Relaxed structures from a DFT study of interstitial H at the threading edge (a-type) dislocation in GaN (P63mc)

They can include metastable forms and reference structures, such as a clean host or a free molecule. Learned potentials proposed many of the starting structures, and made any amorphous part.

The defect in the perfect supercell (Ga336HN336), relaxed in r2SCAN:
673
Lattice="17.5099 -19.2996 0 20.6935 19.2996 0 0 0 10.3674" pbc="T T T"
Ga 17.51 -17.529 0.072
Ga 15.859 -14.67 0.072
Ga 19.16 -14.671 0.071
N 22.295 -14.701 1.947
N 14.319 -11.94 1.947
N 17.51 -11.94 1.949
N 20.701 -11.94 1.947
N 23.881 -11.945 1.95
N 9.549 -9.189 1.948
N 12.731 -9.186 1.948
N 22.289 -9.186 1.948
N 25.471 -9.189 1.948
N 7.958 -6.433 1.948
N 11.141 -6.431 1.948
N 14.325 -6.431 1.948
N 17.51 -6.43 1.948
N 20.695 -6.43 1.948
N 23.879 -6.431 1.948
N 27.062 -6.432 1.948
N 30.244 -6.434 1.948
N 6.368 -3.678 1.948
N 9.551 -3.676 1.948
N 12.734 -3.675 1.948
N 15.918 -3.674 1.948
N 19.102 -3.674 1.948
N 22.286 -3.674 1.947
N 25.469 -3.675 1.947
N 28.652 -3.676 1.948
N 31.835 -3.678 1.948
N 1.594 -0.929 1.947
N 7.96 -0.919 1.948
N 11.144 -0.918 1.948
N 14.327 -0.918 1.947
N 17.51 -0.918 1.947
N 20.693 -0.918 1.947
N 23.877 -0.918 1.947
N 27.06 -0.919 1.948
N 30.242 -0.92 1.948
N 36.609 -0.929 1.947
N 3.19 1.835 1.948
N 9.553 1.839 1.948
N 12.736 1.839 1.947
N 15.919 1.839 1.947
N 19.102 1.838 1.947
N 22.285 1.838 1.947
N 25.467 1.838 1.947
N 28.65 1.838 1.948
N 35.013 1.834 1.949
N 7.965 4.597 1.948
N 11.146 4.596 1.948
N 14.328 4.595 1.947
N 17.51 4.595 1.947
N 20.693 4.595 1.947
N 23.875 4.595 1.947
N 27.057 4.595 1.948
N 30.239 4.596 1.948
N 33.418 4.598 1.947
N 9.553 7.353 1.948
N 12.736 7.352 1.947
N 15.919 7.352 1.947
N 19.102 7.351 1.947
N 22.284 7.351 1.947
N 25.467 7.352 1.947
N 28.65 7.353 1.948
N 11.144 10.11 1.948
N 14.327 10.108 1.947
N 17.51 10.108 1.947
N 20.693 10.107 1.947
N 23.876 10.108 1.947
N 27.059 10.109 1.948
N 15.917 12.863 1.948
N 19.101 12.863 1.948
N 22.285 12.863 1.948
N 25.469 12.864 1.948
N 17.508 15.618 1.948
N 20.693 15.619 1.95
N 23.878 15.618 1.948
N 17.51 -17.474 2.013
N 15.907 -14.698 2.014
N 19.112 -14.698 2.013
N 11.139 -11.946 1.95
N 15.917 -9.186 1.95
N 19.103 -9.186 1.95
N 4.777 -0.922 1.95
N 33.426 -0.922 1.95
N 6.371 1.838 1.95
N 31.832 1.838 1.95
Ga 14.295 -15.634 2.59
Ga 17.51 -15.623 2.622
Ga 20.725 -15.633 2.59
Ga 12.727 -12.862 2.589
Ga 22.293 -12.861 2.589
Ga 15.911 -12.834 2.59
Ga 19.109 -12.834 2.59
Ga 11.138 -10.105 2.588
Ga 14.321 -10.098 2.588
Ga 17.51 -10.095 2.589
Ga 20.7 -10.097 2.588
Ga 23.882 -10.105 2.587
Ga 27.063 -10.108 2.587
Ga 9.55 -7.351 2.587
Ga 28.653 -7.352 2.586
Ga 12.732 -7.346 2.587
Ga 15.917 -7.344 2.587
Ga 19.103 -7.344 2.587
Ga 22.288 -7.346 2.587
Ga 25.47 -7.35 2.587
Ga 4.779 -4.6 2.587
Ga 7.961 -4.596 2.587
Ga 11.143 -4.593 2.587
Ga 14.326 -4.591 2.587
Ga 17.51 -4.59 2.587
Ga 20.694 -4.591 2.587
Ga 23.878 -4.592 2.586
Ga 27.06 -4.595 2.586
Ga 30.242 -4.597 2.587
Ga 3.19 -1.849 2.588
Ga 6.373 -1.842 2.587
Ga 9.554 -1.838 2.587
Ga 12.736 -1.837 2.586
Ga 15.919 -1.836 2.586
Ga 19.102 -1.836 2.586
Ga 22.285 -1.836 2.586
Ga 25.467 -1.837 2.586
Ga 28.649 -1.839 2.587
Ga 31.83 -1.843 2.587
Ga 35.013 -1.849 2.588
Ga 1.616 0.897 2.59
Ga 4.788 0.912 2.589
Ga 7.966 0.917 2.587
Ga 11.147 0.919 2.587
Ga 14.328 0.92 2.586
Ga 17.511 0.92 2.586
Ga 20.693 0.92 2.586
Ga 23.875 0.919 2.586
Ga 27.057 0.918 2.587
Ga 30.237 0.916 2.587
Ga 33.416 0.912 2.589
Ga 36.587 0.897 2.59
Ga 6.38 3.676 2.588
Ga 9.558 3.676 2.587
Ga 12.738 3.676 2.586
Ga 15.919 3.676 2.586
Ga 19.102 3.676 2.586
Ga 22.284 3.676 2.586
Ga 25.465 3.676 2.586
Ga 28.645 3.676 2.587
Ga 31.823 3.675 2.588
Ga 7.965 6.435 2.587
Ga 11.146 6.434 2.587
Ga 14.328 6.433 2.586
Ga 17.51 6.432 2.586
Ga 20.693 6.432 2.586
Ga 23.875 6.433 2.586
Ga 27.057 6.433 2.587
Ga 30.238 6.435 2.587
Ga 12.735 9.19 2.586
Ga 15.918 9.189 2.586
Ga 19.101 9.188 2.586
Ga 22.284 9.188 2.586
Ga 25.467 9.189 2.586
Ga 28.65 9.191 2.587
Ga 14.325 11.945 2.586
Ga 17.509 11.944 2.586
Ga 20.693 11.943 2.587
Ga 23.877 11.944 2.587
Ga 27.061 11.946 2.587
Ga 15.914 14.699 2.587
Ga 19.1 14.698 2.587
Ga 22.286 14.698 2.587
Ga 20.693 17.452 2.589
N 14.292 -15.636 4.536
N 20.727 -15.635 4.536
N 12.732 -12.865 4.544
N 22.288 -12.865 4.544
N 15.912 -12.831 4.536
N 19.108 -12.831 4.536
N 11.141 -10.107 4.541
N 14.322 -10.099 4.542
N 17.51 -10.101 4.543
N 20.698 -10.099 4.542
N 23.879 -10.107 4.54
N 27.062 -10.109 4.54
N 9.551 -7.351 4.54
N 25.469 -7.351 4.54
N 28.652 -7.352 4.539
N 12.733 -7.347 4.54
N 15.918 -7.347 4.54
N 19.102 -7.347 4.54
N 22.287 -7.347 4.54
N 4.778 -4.599 4.54
N 7.961 -4.596 4.54
N 11.143 -4.593 4.54
N 14.327 -4.592 4.54
N 17.51 -4.592 4.54
N 20.694 -4.592 4.54
N 23.877 -4.593 4.539
N 27.06 -4.595 4.539
N 30.242 -4.597 4.54
N 3.19 -1.847 4.542
N 6.371 -1.84 4.54
N 9.553 -1.838 4.54
N 12.736 -1.837 4.539
N 15.919 -1.836 4.539
N 19.102 -1.836 4.539
N 22.285 -1.837 4.539
N 25.468 -1.837 4.539
N 28.65 -1.839 4.54
N 31.832 -1.841 4.54
N 35.013 -1.847 4.542
N 1.619 0.896 4.536
N 4.782 0.916 4.543
N 7.963 0.918 4.54
N 11.145 0.919 4.54
N 14.328 0.92 4.539
N 17.51 0.92 4.539
N 20.693 0.92 4.539
N 23.876 0.919 4.539
N 27.058 0.919 4.54
N 30.24 0.917 4.54
N 33.421 0.915 4.543
N 36.584 0.896 4.536
N 6.378 3.675 4.542
N 9.556 3.676 4.54
N 12.737 3.676 4.539
N 15.919 3.676 4.539
N 19.101 3.676 4.539
N 22.284 3.676 4.539
N 25.466 3.676 4.539
N 28.647 3.675 4.54
N 31.825 3.675 4.542
N 7.962 6.434 4.54
N 11.144 6.433 4.54
N 14.327 6.433 4.539
N 17.51 6.433 4.539
N 20.693 6.433 4.539
N 23.876 6.433 4.539
N 27.059 6.433 4.54
N 30.241 6.434 4.541
N 12.735 9.19 4.539
N 15.918 9.189 4.539
N 19.101 9.189 4.539
N 22.285 9.189 4.539
N 25.468 9.19 4.539
N 28.651 9.19 4.54
N 14.325 11.945 4.539
N 17.509 11.945 4.54
N 20.693 11.945 4.54
N 23.877 11.946 4.54
N 27.061 11.946 4.54
N 15.915 14.7 4.54
N 19.1 14.701 4.54
N 22.286 14.701 4.54
N 20.693 17.459 4.544
N 17.51 -15.623 4.636
Ga 17.51 -17.558 5.104
Ga 15.835 -14.656 5.104
Ga 19.185 -14.656 5.104
Ga 22.313 -14.7 5.186
Ga 11.134 -11.943 5.18
Ga 14.309 -11.926 5.187
Ga 17.51 -11.928 5.188
Ga 20.711 -11.925 5.186
Ga 23.886 -11.942 5.179
Ga 9.547 -9.188 5.179
Ga 12.727 -9.181 5.18
Ga 15.915 -9.18 5.18
Ga 19.105 -9.18 5.18
Ga 22.293 -9.18 5.18
Ga 25.473 -9.187 5.179
Ga 7.958 -6.434 5.178
Ga 11.14 -6.429 5.179
Ga 14.325 -6.428 5.179
Ga 17.51 -6.427 5.179
Ga 20.695 -6.427 5.179
Ga 23.88 -6.429 5.178
Ga 27.062 -6.432 5.178
Ga 30.244 -6.435 5.178
Ga 6.37 -3.68 5.179
Ga 9.552 -3.676 5.179
Ga 12.735 -3.674 5.178
Ga 15.918 -3.673 5.178
Ga 19.102 -3.672 5.178
Ga 22.286 -3.673 5.178
Ga 25.469 -3.674 5.178
Ga 28.651 -3.677 5.178
Ga 31.833 -3.68 5.179
Ga 1.602 -0.945 5.186
Ga 4.782 -0.926 5.18
Ga 7.964 -0.921 5.179
Ga 11.145 -0.919 5.178
Ga 14.328 -0.917 5.178
Ga 17.51 -0.917 5.178
Ga 20.693 -0.917 5.178
Ga 23.876 -0.918 5.178
Ga 27.058 -0.919 5.178
Ga 30.239 -0.922 5.179
Ga 33.42 -0.927 5.18
Ga 36.601 -0.945 5.186
Ga 3.2 1.829 5.188
Ga 6.377 1.836 5.18
Ga 9.557 1.838 5.179
Ga 12.738 1.839 5.178
Ga 15.919 1.839 5.178
Ga 19.102 1.839 5.178
Ga 22.284 1.839 5.178
Ga 25.466 1.838 5.178
Ga 28.647 1.837 5.179
Ga 31.826 1.835 5.18
Ga 35.003 1.829 5.188
Ga 7.971 4.597 5.18
Ga 11.148 4.596 5.178
Ga 14.329 4.595 5.178
Ga 17.511 4.595 5.178
Ga 20.693 4.595 5.178
Ga 23.874 4.595 5.178
Ga 27.055 4.595 5.178
Ga 30.232 4.596 5.18
Ga 33.4 4.599 5.187
Ga 9.556 7.354 5.179
Ga 12.737 7.352 5.178
Ga 15.919 7.351 5.178
Ga 19.101 7.351 5.178
Ga 22.284 7.351 5.178
Ga 25.466 7.352 5.178
Ga 28.648 7.353 5.179
Ga 11.145 10.11 5.178
Ga 14.326 10.107 5.178
Ga 17.509 10.107 5.178
Ga 20.693 10.106 5.178
Ga 23.876 10.107 5.178
Ga 27.059 10.108 5.178
Ga 15.916 12.861 5.178
Ga 19.101 12.861 5.179
Ga 22.285 12.861 5.179
Ga 25.47 12.862 5.179
Ga 17.505 15.612 5.18
Ga 20.693 15.613 5.179
Ga 23.881 15.613 5.18
N 17.51 -17.505 7.088
Ga 17.51 -15.624 7.078
N 15.881 -14.683 7.089
N 19.139 -14.682 7.088
N 22.287 -14.704 7.139
N 11.14 -11.946 7.133
N 14.325 -11.945 7.139
N 17.51 -11.948 7.141
N 20.695 -11.945 7.139
N 23.88 -11.946 7.133
N 9.549 -9.19 7.132
N 12.732 -9.188 7.133
N 15.918 -9.188 7.133
N 19.102 -9.188 7.133
N 22.288 -9.188 7.133
N 25.471 -9.189 7.132
N 7.958 -6.433 7.132
N 11.142 -6.432 7.132
N 14.326 -6.431 7.132
N 17.51 -6.431 7.132
N 20.694 -6.431 7.132
N 23.879 -6.431 7.132
N 27.061 -6.433 7.131
N 30.244 -6.434 7.131
N 6.367 -3.677 7.132
N 9.551 -3.676 7.132
N 12.734 -3.675 7.131
N 15.918 -3.675 7.131
N 19.102 -3.675 7.131
N 22.286 -3.675 7.131
N 25.469 -3.675 7.131
N 28.652 -3.676 7.131
N 31.835 -3.678 7.132
N 1.593 -0.921 7.139
N 4.776 -0.92 7.133
N 7.96 -0.919 7.132
N 11.143 -0.918 7.131
N 14.327 -0.918 7.131
N 17.51 -0.918 7.131
N 20.693 -0.918 7.131
N 23.877 -0.918 7.131
N 27.06 -0.919 7.131
N 30.243 -0.92 7.132
N 33.427 -0.921 7.133
N 36.61 -0.921 7.139
N 3.182 1.839 7.141
N 6.369 1.838 7.133
N 9.553 1.839 7.132
N 12.736 1.838 7.131
N 15.919 1.838 7.131
N 19.102 1.838 7.131
N 22.285 1.838 7.131
N 25.468 1.838 7.131
N 28.651 1.838 7.132
N 31.834 1.838 7.133
N 35.021 1.839 7.141
N 7.963 4.596 7.133
N 11.145 4.596 7.132
N 14.327 4.595 7.131
N 17.51 4.595 7.131
N 20.693 4.595 7.131
N 23.876 4.595 7.131
N 27.058 4.595 7.132
N 30.241 4.596 7.133
N 33.426 4.595 7.139
N 9.553 7.353 7.132
N 12.736 7.352 7.131
N 15.919 7.352 7.131
N 19.102 7.351 7.131
N 22.285 7.352 7.131
N 25.467 7.352 7.131
N 28.65 7.353 7.132
N 11.144 10.11 7.131
N 14.327 10.108 7.131
N 17.51 10.108 7.131
N 20.693 10.108 7.131
N 23.876 10.108 7.131
N 27.06 10.109 7.131
N 15.918 12.864 7.132
N 19.101 12.864 7.132
N 22.285 12.864 7.132
N 25.469 12.864 7.132
N 17.509 15.62 7.133
N 20.693 15.621 7.132
N 23.877 15.62 7.133
Ga 14.314 -15.629 7.78
Ga 20.706 -15.628 7.78
Ga 12.727 -12.862 7.774
Ga 15.916 -12.853 7.78
Ga 19.104 -12.853 7.78
Ga 22.293 -12.862 7.774
Ga 11.139 -10.106 7.771
Ga 14.323 -10.1 7.773
Ga 17.51 -10.097 7.774
Ga 20.697 -10.099 7.773
Ga 23.881 -10.105 7.771
Ga 27.063 -10.108 7.77
Ga 9.55 -7.351 7.771
Ga 25.47 -7.35 7.77
Ga 28.653 -7.352 7.77
Ga 12.733 -7.347 7.771
Ga 15.918 -7.346 7.771
Ga 19.103 -7.346 7.771
Ga 22.287 -7.347 7.771
Ga 4.778 -4.599 7.771
Ga 7.961 -4.596 7.771
Ga 11.143 -4.593 7.77
Ga 14.326 -4.592 7.77
Ga 17.51 -4.591 7.77
Ga 20.694 -4.591 7.77
Ga 23.877 -4.592 7.77
Ga 27.06 -4.595 7.77
Ga 30.242 -4.597 7.77
Ga 3.19 -1.846 7.773
Ga 6.372 -1.841 7.771
Ga 9.554 -1.838 7.771
Ga 12.736 -1.837 7.77
Ga 15.919 -1.836 7.77
Ga 19.102 -1.836 7.77
Ga 22.285 -1.836 7.77
Ga 25.467 -1.837 7.77
Ga 28.649 -1.839 7.77
Ga 31.831 -1.842 7.771
Ga 35.013 -1.846 7.773
Ga 1.602 0.911 7.78
Ga 4.785 0.914 7.774
Ga 7.965 0.917 7.771
Ga 11.146 0.919 7.77
Ga 14.328 0.92 7.77
Ga 17.51 0.92 7.77
Ga 20.693 0.92 7.77
Ga 23.875 0.919 7.77
Ga 27.057 0.918 7.77
Ga 30.238 0.917 7.771
Ga 33.418 0.913 7.774
Ga 36.601 0.911 7.78
Ga 6.378 3.675 7.773
Ga 9.557 3.676 7.771
Ga 12.738 3.676 7.77
Ga 15.919 3.676 7.77
Ga 19.102 3.676 7.769
Ga 22.284 3.676 7.77
Ga 25.466 3.676 7.77
Ga 28.647 3.676 7.771
Ga 31.826 3.674 7.773
Ga 7.964 6.435 7.771
Ga 11.146 6.434 7.77
Ga 14.328 6.433 7.77
Ga 17.51 6.433 7.77
Ga 20.693 6.432 7.77
Ga 23.875 6.433 7.77
Ga 27.057 6.433 7.77
Ga 30.239 6.434 7.771
Ga 12.735 9.19 7.77
Ga 15.918 9.189 7.77
Ga 19.101 9.188 7.77
Ga 22.285 9.188 7.77
Ga 25.467 9.189 7.77
Ga 28.65 9.191 7.771
Ga 14.325 11.945 7.77
Ga 17.509 11.944 7.77
Ga 20.693 11.944 7.77
Ga 23.877 11.944 7.77
Ga 27.061 11.946 7.77
Ga 15.915 14.7 7.771
Ga 19.1 14.699 7.771
Ga 22.286 14.699 7.771
Ga 20.693 17.453 7.774
H 17.507 -15.622 8.993
N 14.329 -15.619 9.734
N 20.691 -15.619 9.734
N 12.731 -12.864 9.726
N 15.916 -12.871 9.734
N 19.104 -12.871 9.734
N 22.289 -12.864 9.726
N 11.141 -10.108 9.725
N 14.326 -10.104 9.725
N 17.51 -10.108 9.726
N 20.694 -10.103 9.725
N 23.878 -10.107 9.724
N 27.062 -10.109 9.723
N 9.551 -7.351 9.723
N 25.469 -7.351 9.723
N 28.652 -7.352 9.723
N 12.734 -7.349 9.724
N 15.918 -7.35 9.724
N 19.102 -7.349 9.724
N 22.286 -7.349 9.724
N 4.777 -4.597 9.724
N 7.96 -4.595 9.723
N 11.143 -4.594 9.723
N 14.327 -4.593 9.723
N 17.51 -4.593 9.723
N 20.693 -4.593 9.723
N 23.877 -4.593 9.723
N 27.06 -4.595 9.723
N 30.243 -4.596 9.723
N 3.188 -1.841 9.725
N 6.369 -1.839 9.724
N 9.552 -1.838 9.723
N 12.735 -1.837 9.723
N 15.919 -1.837 9.723
N 19.102 -1.837 9.723
N 22.285 -1.837 9.723
N 25.468 -1.837 9.723
N 28.651 -1.839 9.723
N 31.834 -1.839 9.724
N 35.015 -1.842 9.725
N 1.587 0.92 9.734
N 4.776 0.919 9.726
N 7.961 0.919 9.724
N 11.144 0.919 9.723
N 14.327 0.92 9.723
N 17.51 0.92 9.723
N 20.693 0.92 9.723
N 23.876 0.919 9.723
N 27.059 0.919 9.723
N 30.242 0.918 9.724
N 33.427 0.918 9.726
N 36.617 0.919 9.734
N 6.372 3.675 9.725
N 9.554 3.676 9.724
N 12.736 3.676 9.723
N 15.919 3.676 9.723
N 19.101 3.676 9.723
N 22.284 3.676 9.723
N 25.467 3.676 9.723
N 28.649 3.676 9.724
N 31.831 3.674 9.725
N 7.961 6.434 9.724
N 11.144 6.433 9.723
N 14.327 6.433 9.723
N 17.51 6.433 9.723
N 20.693 6.433 9.723
N 23.876 6.433 9.723
N 27.059 6.433 9.723
N 30.242 6.433 9.724
N 12.735 9.19 9.723
N 15.918 9.189 9.723
N 19.101 9.189 9.723
N 22.285 9.189 9.723
N 25.468 9.19 9.723
N 28.652 9.19 9.723
N 14.325 11.946 9.723
N 17.509 11.946 9.723
N 20.693 11.946 9.723
N 23.877 11.946 9.723
N 27.061 11.947 9.723
N 15.916 14.702 9.724
N 19.101 14.702 9.724
N 22.286 14.702 9.724
N 20.693 17.458 9.726
N 17.51 -15.623 10.002
Ga 22.303 -14.7 10.362
Ga 11.135 -11.943 10.364
Ga 14.314 -11.934 10.362
Ga 17.51 -11.938 10.366
Ga 20.706 -11.934 10.362
Ga 23.885 -11.943 10.364
Ga 9.547 -9.188 10.362
Ga 12.729 -9.184 10.363
Ga 15.917 -9.183 10.365
Ga 19.103 -9.183 10.364
Ga 22.291 -9.183 10.363
Ga 25.472 -9.187 10.362
Ga 7.958 -6.433 10.362
Ga 11.141 -6.43 10.362
Ga 14.325 -6.429 10.363
Ga 17.51 -6.428 10.363
Ga 20.695 -6.429 10.362
Ga 23.879 -6.43 10.362
Ga 27.062 -6.432 10.362
Ga 30.244 -6.435 10.362
Ga 6.369 -3.679 10.363
Ga 9.552 -3.676 10.362
Ga 12.735 -3.674 10.362
Ga 15.918 -3.673 10.362
Ga 19.102 -3.673 10.362
Ga 22.286 -3.674 10.362
Ga 25.469 -3.675 10.362
Ga 28.651 -3.677 10.362
Ga 31.833 -3.679 10.362
Ga 1.597 -0.936 10.362
Ga 4.78 -0.923 10.364
Ga 7.963 -0.92 10.363
Ga 11.145 -0.919 10.362
Ga 14.327 -0.918 10.362
Ga 17.51 -0.917 10.362
Ga 20.693 -0.917 10.361
Ga 23.876 -0.918 10.362
Ga 27.058 -0.919 10.362
Ga 30.24 -0.921 10.363
Ga 33.422 -0.924 10.364
Ga 36.606 -0.937 10.362
Ga 3.191 1.834 10.366
Ga 6.374 1.836 10.364
Ga 9.555 1.838 10.362
Ga 12.737 1.839 10.362
Ga 15.919 1.839 10.361
Ga 19.102 1.839 10.361
Ga 22.284 1.838 10.361
Ga 25.466 1.838 10.362
Ga 28.648 1.837 10.362
Ga 31.829 1.836 10.364
Ga 35.012 1.834 10.366
Ga 7.967 4.597 10.363
Ga 11.147 4.596 10.362
Ga 14.328 4.595 10.362
Ga 17.51 4.595 10.361
Ga 20.693 4.595 10.361
Ga 23.875 4.595 10.362
Ga 27.056 4.595 10.362
Ga 30.236 4.596 10.363
Ga 33.41 4.599 10.363
Ga 9.555 7.354 10.362
Ga 12.737 7.352 10.362
Ga 15.919 7.351 10.361
Ga 19.101 7.351 10.361
Ga 22.284 7.351 10.362
Ga 25.466 7.352 10.362
Ga 28.648 7.353 10.362
Ga 11.144 10.11 10.362
Ga 14.327 10.108 10.362
Ga 17.509 10.107 10.362
Ga 20.693 10.107 10.362
Ga 23.876 10.107 10.362
Ga 27.059 10.109 10.362
Ga 15.917 12.862 10.362
Ga 19.101 12.861 10.362
Ga 22.285 12.862 10.362
Ga 25.469 12.863 10.362
Ga 17.507 15.615 10.363
Ga 20.693 15.614 10.364
Ga 23.879 15.616 10.363
